Relaxed surfaces of WRe2C2 (P63/mmc)

Miller indices refer to the conventional cell with roughly a = 2.9 Å, c = 15.4 Å. A slab's termination, or an adsorbate's site, needn't be the most stable one. Unless it was free, the lattice is the bulk crystal's, which may come from another functional.

A (10-11) slab (20 C, 20 Re and 10 W atoms), relaxed in r2SCAN:
50
Lattice="2.8678 0 0 1.4339 15.7508 0 0 0 27.0489" pbc="T T F"
C 1.434 9.801 7.583
C 1.434 12.788 8.016
Re 2.868 8.512 8.092
W 2.868 11.276 8.37
Re 2.868 0.492 8.501
W 2.868 3.3 8.849
Re 2.868 14.003 8.88
Re 2.868 6.13 9.316
C 1.434 1.771 9.363
C 1.434 4.615 9.752
C 2.868 9.547 9.86
C 2.868 12.38 10.294
Re 1.434 8.07 10.469
Re 1.434 0.152 10.813
W 1.434 10.861 10.871
W 1.434 2.933 11.233
Re 1.434 13.641 11.305
Re 1.434 5.71 11.698
C 2.868 1.379 11.853
C 2.868 4.222 12.291
C 1.434 9.182 12.312
C 1.434 12.025 12.743
Re 2.868 7.692 12.899
W 2.868 10.475 13.339
Re 1.434 15.493 13.279
W 2.868 2.534 13.71
Re 2.868 13.267 13.769
Re 2.868 5.317 14.15
C 1.434 0.984 14.306
C 1.434 3.827 14.737
C 2.868 8.787 14.758
C 2.868 11.63 15.195
Re 1.434 7.299 15.351
Re 2.868 15.12 15.744
W 1.434 10.076 15.816
W 1.434 2.148 16.178
Re 1.434 12.857 16.236
Re 1.434 4.939 16.58
C 2.868 0.63 16.755
C 2.868 3.463 17.189
C 1.434 8.394 17.297
Re 2.868 6.879 17.733
C 1.434 11.239 17.686
W 2.868 9.71 18.2
Re 1.434 14.757 18.169
Re 2.868 12.518 18.548
W 2.868 1.734 18.679
C 1.434 0.222 19.032
Re 2.868 4.497 18.957
C 1.434 3.208 19.466

A (20-21) slab (36 C, 36 Re and 18 W atoms), relaxed in r2SCAN:
90
Lattice="2.8678 0 0 1.4339 31.2064 0 0 0 26.3167" pbc="T T F"
C 1.434 9.968 7.605
C 1.434 12.981 7.791
Re 1.434 16.469 8.011
W 1.434 19.291 8.122
Re 2.868 8.724 8.216
W 2.868 11.501 8.268
Re 1.434 22.102 8.445
Re 2.868 14.262 8.555
C 2.868 17.816 8.761
C 1.434 25.568 8.763
C 2.868 20.656 8.976
C 1.434 28.544 9.014
Re 2.868 0.796 9.255
Re 2.868 24.224 9.324
W 2.868 3.608 9.391
W 2.868 27.011 9.461
Re 2.868 6.453 9.639
Re 2.868 29.781 9.789
C 2.868 9.9 9.892
C 1.434 2.128 10.028
C 2.868 12.758 10.093
C 1.434 4.982 10.199
Re 2.868 16.303 10.336
W 2.868 19.105 10.543
Re 1.434 8.478 10.622
W 1.434 11.291 10.791
Re 2.868 21.908 10.76
Re 1.434 14.094 11.004
C 2.868 25.442 11.089
C 1.434 17.61 11.277
C 2.868 28.286 11.328
C 1.434 20.477 11.493
Re 1.434 0.625 11.587
W 1.434 3.428 11.809
Re 1.434 23.994 11.78
W 1.434 26.8 12.005
Re 1.434 6.228 12.052
Re 1.434 29.612 12.239
C 1.434 9.734 12.365
C 2.868 1.924 12.536
C 1.434 12.604 12.564
C 2.868 4.793 12.762
Re 1.434 16.098 12.827
W 1.434 18.913 13.036
Re 2.868 8.294 13.069
Re 1.434 21.726 13.247
W 2.868 11.107 13.281
Re 2.868 13.923 13.489
C 1.434 25.228 13.555
C 2.868 17.417 13.753
C 1.434 28.096 13.78
C 2.868 20.287 13.952
Re 2.868 0.409 14.078
W 2.868 3.22 14.311
Re 2.868 23.793 14.265
Re 2.868 6.026 14.537
W 2.868 26.593 14.508
Re 2.868 29.395 14.729
C 2.868 9.543 14.824
C 1.434 1.734 14.989
C 2.868 12.411 15.04
C 1.434 4.578 15.228
Re 2.868 15.927 15.312
W 2.868 18.73 15.525
Re 1.434 8.112 15.556
Re 2.868 21.543 15.694
W 1.434 10.916 15.774
Re 1.434 13.717 15.981
C 2.868 25.039 16.118
C 1.434 17.263 16.223
C 2.868 27.892 16.289
C 1.434 20.121 16.424
Re 1.434 0.239 16.527
Re 1.434 23.567 16.677
W 1.434 3.01 16.855
W 1.434 26.412 16.926
Re 1.434 5.796 16.992
Re 1.434 29.225 17.062
C 2.868 1.476 17.303
C 1.434 9.364 17.341
C 2.868 4.452 17.554
C 1.434 12.205 17.555
Re 1.434 15.758 17.762
Re 2.868 7.919 17.872
W 1.434 18.52 18.049
Re 1.434 21.296 18.101
W 2.868 10.73 18.194
Re 2.868 13.551 18.306
C 2.868 17.04 18.526
C 2.868 20.053 18.712

A (10-12) slab (20 C, 20 Re and 10 W atoms), relaxed in r2SCAN with the first 20 atoms held:
50
Lattice="2.8678 0 0 0 16.3276 0 0 0 26.2893" pbc="T T F"
C 1.434 1.07 10.944
C 1.434 12.235 11.033
W 0 10.609 11.383
Re 0 5.384 11.452
C 1.434 3.819 11.822
Re 1.434 15.581 12.102
Re 0 13.296 12.241
C 0 8.731 12.521
Re 1.434 7.166 12.89
W 1.434 1.941 12.96
C 0 0.315 13.31
C 0 11.479 13.399
W 1.434 9.853 13.749
Re 1.434 4.629 13.818
C 0 3.064 14.188
Re 0 14.826 14.468
Re 1.434 12.541 14.607
C 1.434 7.975 14.887
W 0 1.186 15.326
Re 0 6.41 15.256
Re 1.434 0.627 7.483
Re 0 14.841 7.672
C 0 10.07 8
W 1.434 3.421 8.274
Re 1.434 8.704 8.281
C 0 1.847 8.502
C 0 13.017 8.647
W 1.434 11.394 8.968
Re 1.434 6.149 9.146
C 0 4.592 9.367
Re 0 16.322 9.735
Re 1.434 14.029 9.911
C 1.434 9.466 10.183
W 0 2.691 10.57
Re 0 7.908 10.557
C 1.434 15.921 15.671
C 1.434 10.739 15.752
W 0 9.085 16.121
Re 0 3.892 16.157
C 1.434 2.336 16.529
Re 1.434 14.084 16.825
Re 0 11.747 16.939
C 0 7.226 17.352
Re 1.434 5.668 17.553
W 1.434 0.393 17.735
C 0 15.158 17.851
C 0 9.957 18.049
Re 1.434 3.095 18.43
W 1.434 8.451 18.405
C 0 1.732 18.727

A (10-13) slab (20 C, 20 Re and 10 W atoms), relaxed in r2SCAN:
50
Lattice="2.8678 0 0 1.4339 17.2462 0 0 0 25.566" pbc="T T F"
W 1.434 2.996 7.436
C 2.868 1.47 7.591
C 2.868 9.734 8.025
Re 1.434 8.335 8.117
Re 2.868 14.571 8.391
Re 1.434 16.774 8.446
C 2.868 4.085 8.639
Re 1.434 5.659 8.646
C 2.868 12.601 9.044
W 1.434 10.93 9.145
W 2.868 2.073 9.623
C 1.434 0.416 9.777
C 1.434 8.834 10.098
Re 2.868 7.242 10.265
Re 1.434 13.413 10.465
Re 2.868 15.704 10.637
Re 2.868 4.615 10.808
C 1.434 3.037 10.991
C 1.434 11.456 11.284
W 2.868 9.823 11.423
W 1.434 0.982 11.885
C 1.434 16.606 12.023
C 2.868 7.781 12.335
Re 1.434 6.197 12.5
Re 2.868 12.355 12.679
Re 1.434 14.627 12.887
Re 1.434 3.538 13.066
C 2.868 1.954 13.231
C 2.868 10.376 13.543
W 1.434 8.753 13.681
W 1.434 17.158 14.143
C 2.868 15.525 14.282
C 1.434 6.698 14.575
Re 2.868 5.121 14.758
Re 1.434 11.278 14.929
Re 2.868 13.569 15.101
Re 2.868 2.493 15.301
C 1.434 0.901 15.468
C 1.434 9.319 15.789
W 2.868 7.662 15.943
W 2.868 16.052 16.421
C 1.434 14.381 16.522
Re 1.434 4.077 16.92
C 2.868 5.651 16.927
Re 2.868 10.208 17.12
Re 1.434 12.411 17.175
Re 1.434 1.401 17.449
C 0 0.002 17.541
C 2.868 8.265 17.975
W 1.434 6.74 18.13

A (20-23) slab (36 C, 36 Re and 18 W atoms), relaxed in r2SCAN with the first 36 atoms held:
90
Lattice="2.8678 0 0 1.4339 31.9873 0 0 0 26.4822" pbc="T T F"
C 2.868 0.836 11.194
Re 2.868 15.392 11.276
Re 1.434 5.175 11.382
Re 2.868 23.341 11.477
Re 1.434 13.124 11.584
C 1.434 27.681 11.665
C 2.868 3.642 11.866
W 2.868 18.136 11.933
W 2.868 26.085 12.134
C 1.434 8.592 12.201
C 1.434 16.54 12.402
Re 1.434 31.097 12.483
Re 2.868 20.88 12.59
Re 2.868 7.058 12.685
Re 2.868 28.828 12.791
C 1.434 11.398 12.873
W 2.868 1.853 13.14
C 1.434 19.346 13.074
W 2.868 9.802 13.342
C 2.868 24.296 13.408
C 1.434 0.257 13.609
Re 1.434 14.814 13.691
Re 2.868 4.597 13.798
Re 1.434 22.763 13.892
Re 2.868 12.545 13.999
C 2.868 27.102 14.08
C 1.434 3.063 14.282
W 1.434 17.558 14.348
W 1.434 25.506 14.549
C 2.868 8.013 14.616
C 2.868 15.962 14.817
Re 2.868 30.518 14.899
Re 1.434 20.301 15.005
Re 1.434 6.48 15.1
Re 1.434 28.25 15.206
C 2.868 10.819 15.288
C 1.434 9.57 7.562
Re 2.868 0.139 7.775
Re 2.868 8.244 7.97
Re 2.868 30.034 8.118
C 1.434 12.519 8.23
W 2.868 2.979 8.356
W 2.868 10.983 8.461
C 1.434 1.429 8.705
C 2.868 25.31 8.787
Re 2.868 5.765 9.025
Re 1.434 15.929 8.995
Re 2.868 13.666 9.188
Re 1.434 23.965 9.163
C 2.868 28.289 9.226
C 1.434 4.229 9.362
W 1.434 18.693 9.57
W 1.434 26.693 9.662
C 2.868 9.143 9.808
C 2.868 17.128 9.96
Re 2.868 31.661 10.069
Re 1.434 21.473 10.225
Re 1.434 7.621 10.303
Re 1.434 29.388 10.412
C 2.868 11.942 10.468
C 2.868 19.933 10.57
W 1.434 2.425 10.701
W 1.434 10.38 10.92
C 1.434 24.867 11.009
C 2.868 18.778 15.475
W 1.434 1.278 15.568
W 1.434 9.204 15.769
C 1.434 23.71 15.913
C 1.434 31.702 16.016
Re 2.868 14.235 16.107
Re 1.434 4.039 16.185
Re 2.868 22.169 16.256
Re 1.434 11.915 16.39
C 1.434 26.517 16.519
C 2.868 2.515 16.677
W 2.868 16.93 16.816
W 2.868 24.951 16.91
C 1.434 15.384 17.049
C 1.434 7.445 17.129
Re 2.868 19.669 17.32
Re 1.434 29.982 17.295
Re 2.868 5.908 17.448
Re 2.868 27.715 17.487
C 1.434 10.219 17.631
C 1.434 18.333 17.716
W 2.868 0.678 18.025
W 2.868 8.743 18.093
C 2.868 31.125 18.255
Re 2.868 3.42 18.516
C 1.434 2.089 18.92

A (20-25) slab (36 C, 36 Re and 18 W atoms), relaxed in r2SCAN with the first 40 atoms held:
90
Lattice="2.8678 0 0 1.4339 33.4945 0 0 0 25.3119" pbc="T T F"
Re 2.868 5.004 10.723
C 1.434 11.867 10.788
W 2.868 18.67 10.83
C 1.434 25.474 10.872
Re 1.434 30.048 10.915
Re 2.868 32.337 10.937
C 1.434 3.417 10.98
W 2.868 10.22 11.022
C 1.434 17.024 11.064
Re 2.868 23.887 11.129
Re 2.868 21.291 11.876
C 1.434 28.154 11.941
W 1.434 1.463 11.983
C 2.868 8.266 12.025
Re 2.868 12.84 12.068
Re 1.434 15.13 12.091
C 1.434 19.703 12.134
W 2.868 26.507 12.175
C 1.434 33.31 12.217
Re 1.434 6.679 12.283
Re 1.434 4.083 13.029
C 2.868 10.946 13.095
W 1.434 17.75 13.136
C 2.868 24.553 13.178
Re 2.868 29.127 13.221
Re 1.434 31.416 13.244
C 2.868 2.496 13.287
W 1.434 9.299 13.329
C 2.868 16.103 13.37
Re 1.434 22.966 13.436
Re 1.434 20.37 14.182
C 2.868 27.233 14.248
W 2.868 0.542 14.29
C 1.434 7.346 14.332
Re 1.434 11.919 14.375
Re 2.868 14.209 14.397
C 2.868 18.783 14.44
W 1.434 25.586 14.482
C 2.868 32.39 14.524
Re 2.868 5.758 14.589
W 1.434 3.172 7.436
C 2.868 9.917 7.611
Re 2.868 14.712 7.622
Re 1.434 16.836 7.586
C 2.868 1.655 7.68
Re 1.434 8.53 7.793
Re 1.434 5.904 8.486
C 2.868 12.819 8.461
C 2.868 4.336 8.572
W 1.434 19.556 8.578
W 1.434 11.171 8.668
C 2.868 17.969 8.698
Re 1.434 33.264 8.669
C 2.868 26.233 8.757
Re 2.868 31.054 8.767
Re 1.434 24.84 8.927
Re 1.434 22.223 9.621
C 2.868 29.139 9.58
W 2.868 2.392 9.67
C 1.434 9.164 9.744
C 2.868 20.652 9.741
Re 1.434 13.737 9.793
Re 2.868 16.04 9.786
W 1.434 27.472 9.813
C 1.434 0.739 9.927
Re 2.868 7.581 10.003
Re 2.868 3.184 15.309
C 1.434 10.025 15.383
W 2.868 16.786 15.504
Re 1.434 28.17 15.491
C 1.434 1.603 15.568
W 2.868 8.371 15.641
C 1.434 23.633 15.585
Re 2.868 30.508 15.557
C 1.434 15.124 15.733
Re 2.868 22.061 15.678
Re 2.868 19.424 16.385
Re 1.434 13.204 16.542
C 1.434 26.305 16.473
Re 2.868 10.995 16.645
C 1.434 18.031 16.557
W 2.868 33.077 16.639
C 2.868 6.429 16.739
W 2.868 24.779 16.72
C 1.434 31.506 16.656
Re 1.434 4.861 16.828
Re 1.434 2.229 17.518
C 2.868 9.108 17.63
C 2.868 0.848 17.719
W 1.434 7.592 17.877

A (10-15) slab (24 C, 24 Re and 12 W atoms), relaxed in r2SCAN:
60
Lattice="2.8678 0 0 1.4339 19.9029 0 0 0 25.1293" pbc="T T F"
Re 2.868 10.3 7.541
C 2.868 18.419 7.538
W 1.434 6.573 7.607
C 1.434 14.682 7.67
Re 2.868 2.806 7.812
C 2.868 8.221 7.759
Re 1.434 19.86 7.774
C 1.434 4.392 7.911
W 2.868 16.198 7.868
Re 1.434 12.472 8.07
Re 1.434 8.73 9.327
C 1.434 16.82 9.423
W 2.868 4.987 9.486
C 2.868 13.043 9.545
Re 2.868 18.411 9.638
Re 1.434 1.217 9.675
C 1.434 6.629 9.707
C 2.868 2.803 9.842
W 1.434 14.695 9.788
Re 2.868 10.938 9.967
Re 2.868 7.197 11.255
W 1.434 3.439 11.429
C 2.868 15.3 11.367
C 1.434 11.503 11.518
Re 1.434 16.859 11.578
Re 1.434 19.59 11.621
C 2.868 5.065 11.667
C 1.434 1.268 11.822
W 2.868 13.111 11.753
Re 1.434 9.371 11.941
Re 1.434 5.642 13.188
C 1.434 13.745 13.307
W 2.868 1.901 13.377
C 2.868 9.947 13.462
Re 2.868 15.325 13.508
C 1.434 3.51 13.611
Re 2.868 18.056 13.551
W 1.434 11.574 13.7
C 1.434 19.615 13.762
Re 2.868 7.815 13.875
Re 2.868 4.075 15.163
W 1.434 0.318 15.341
C 2.868 12.21 15.287
C 1.434 8.383 15.423
Re 1.434 13.796 15.455
Re 1.434 16.504 15.491
C 2.868 1.97 15.584
W 2.868 10.025 15.644
C 2.868 18.095 15.707
Re 1.434 6.283 15.802
Re 1.434 2.541 17.059
C 1.434 10.62 17.218
Re 2.868 12.206 17.318
W 1.434 18.718 17.261
C 2.868 6.791 17.37
Re 2.868 15.056 17.355
C 1.434 0.331 17.459
W 1.434 8.44 17.522
Re 2.868 4.713 17.588
C 1.434 16.496 17.591
